Relaxed point defects in Pd2Si (P-62m)

Each is one defect in a periodic cell, named by the atoms that it adds and removes. Nearby atoms may have rearranged, and its site needn't be the most stable one. Unless it was free, the lattice is the bulk crystal's, which may come from another functional.

One interstitial Be atom (BePd54Si27), relaxed in r2SCAN with the lattice free:
82
Lattice="0 0 -10.5763 0 -11.2156 0 -9.713 5.6078 0" pbc="T T T"
Pd -4.766 -3.595 -10.573
Pd -0.978 -2.366 -10.573
Pd -3.936 0.301 -10.573
Pd -2.324 -7.079 -8.863
Pd -8.895 -4.116 -8.863
Pd -2.42 -4.098 -8.854
Si -9.702 -1.887 -8.902
Pd -5.545 -1.48 -8.854
Pd -8.175 -0.073 -8.863
Pd -1.715 -0.082 -8.854
Si -3.219 -9.329 -8.792
Pd -4.923 -5.705 -8.794
Si -6.499 -3.766 -8.792
Pd -5.686 1.492 -8.794
Si -9.676 1.828 -8.792
Si -6.465 3.721 -8.799
Pd -8.785 4.162 -8.794
Si -3.227 -1.887 -8.409
Pd -1.297 -9.038 -7.074
Pd -4.38 -7.899 -7.069
Si -9.705 -5.584 -7.074
Si -3.19 -5.644 -7.074
Pd -0.672 -5.59 -7.074
Pd -7.156 -5.486 -7.069
Pd -4.594 -3.486 -7.067
Pd -1.158 -2.27 -7.067
Pd -7.712 -2.248 -7.074
Si -6.499 -0.04 -7.074
Pd -3.929 0.097 -7.067
Pd -7.858 2.118 -7.069
Si -3.227 -1.887 -5.433
Si -3.219 -9.337 -5.329
Pd -2.32 -7.08 -5.276
Pd -4.924 -5.701 -5.35
Pd -8.896 -4.112 -5.276
Pd -2.416 -4.118 -5.304
Si -6.492 -3.762 -5.329
Si -9.702 -1.887 -5.268
Pd -5.565 -1.474 -5.304
Pd -8.178 -0.075 -5.276
Pd -1.7 -0.068 -5.304
Pd -5.682 1.49 -5.349
Si -9.683 1.832 -5.329
Si -6.465 3.721 -5.338
Pd -8.788 4.158 -5.349
Pd -4.446 -7.883 -3.567
Pd -7.137 -5.552 -3.567
Pd -4.707 -3.555 -3.587
Pd -1.042 -2.334 -3.587
Pd -3.932 0.229 -3.587
Pd -7.811 2.167 -3.567
Pd -1.348 -9.108 -3.505
Si -3.238 -5.615 -3.538
Pd -0.707 -5.51 -3.505
Pd -7.625 -2.257 -3.505
Si -6.45 -0.013 -3.538
Si -9.706 5.576 -3.538
Be -3.227 -1.887 -2.992
Pd -2.345 -7.083 -1.793
Pd -4.926 -5.705 -1.797
Pd -8.88 -4.133 -1.793
Pd -2.477 -3.962 -1.778
Si -6.474 -3.766 -1.811
Si -9.702 -1.887 -1.788
Pd -5.399 -1.498 -1.778
Pd -1.805 -0.2 -1.778
Pd -8.168 -0.052 -1.793
Pd -5.684 1.494 -1.797
Si -9.689 1.849 -1.811
Si -3.231 1.865 -1.811
Si -6.465 3.721 -1.802
Pd -8.783 4.159 -1.797
Si -3.227 -1.887 -0.586
Pd -1.331 -9.093 -0.059
Pd -0.702 -5.533 -0.059
Pd -7.647 -2.25 -0.059
Pd -4.442 -7.891 -0.016
Si -3.24 -5.645 -0.036
Pd -7.132 -5.545 -0.016
Si -6.475 0.003 -0.036
Pd -7.819 2.168 -0.016
Si -9.679 5.589 -0.036
